Relaxed structures from a DFT study of gaseous HfCpF2; name: (cyclopentadienyl)difluorohafnium

They can include metastable forms and fragments. An ion may have rearranged or come apart. Learned potentials proposed many of the starting structures.

The neutral form of HfCpF2 (5 C, 2 F, 5 H and 1 Hf atoms, doublet), relaxed in ωB97X-D3(BJ):
13
pbc="F F F"
Hf 1.453 -0.329 0.261
C -0.799 0.428 1.047
C -0.991 -0.856 0.459
C -0.702 -0.753 -0.92
C -0.299 0.587 -1.194
C -0.396 1.32 0.026
H -0.948 0.677 2.098
H -1.306 -1.757 0.986
H -0.732 -1.571 -1.642
H -0.05 0.997 -2.172
H -0.15 2.374 0.159
F 2.235 -2.037 -0.17
F 2.685 0.919 1.061

The cation of HfCpF2 (5 C, 2 F, 5 H and 1 Hf atoms, charge +1, singlet), relaxed in ωB97X-D3(BJ):
13
pbc="F F F"
Hf -0.545 -0.918 1.026
C 1.29 0.362 0.073
C 0.785 -0.5 -0.959
C -0.527 -0.076 -1.283
C -0.857 1.011 -0.42
C 0.286 1.305 0.386
H 2.282 0.306 0.528
H 1.329 -1.32 -1.435
H -1.182 -0.53 -2.028
H -1.797 1.57 -0.427
H 0.358 2.095 1.138
F -0.065 -0.752 2.842
F -1.357 -2.553 0.558

The anion of HfCpF2 (5 C, 2 F, 5 H and 1 Hf atoms, charge -1, singlet), relaxed in ωB97X-D3(BJ):
13
pbc="F F F"
Hf 1.468 -0.414 0.238
C -0.837 0.51 1.019
C -0.978 -0.82 0.525
C -0.7 -0.772 -0.875
C -0.291 0.556 -1.218
C -0.425 1.342 -0.034
H -0.946 0.81 2.062
H -1.343 -1.675 1.091
H -0.692 -1.631 -1.549
H -0.061 0.932 -2.213
H -0.157 2.396 0.055
F 2.42 -1.932 -0.549
F 2.539 0.698 1.448
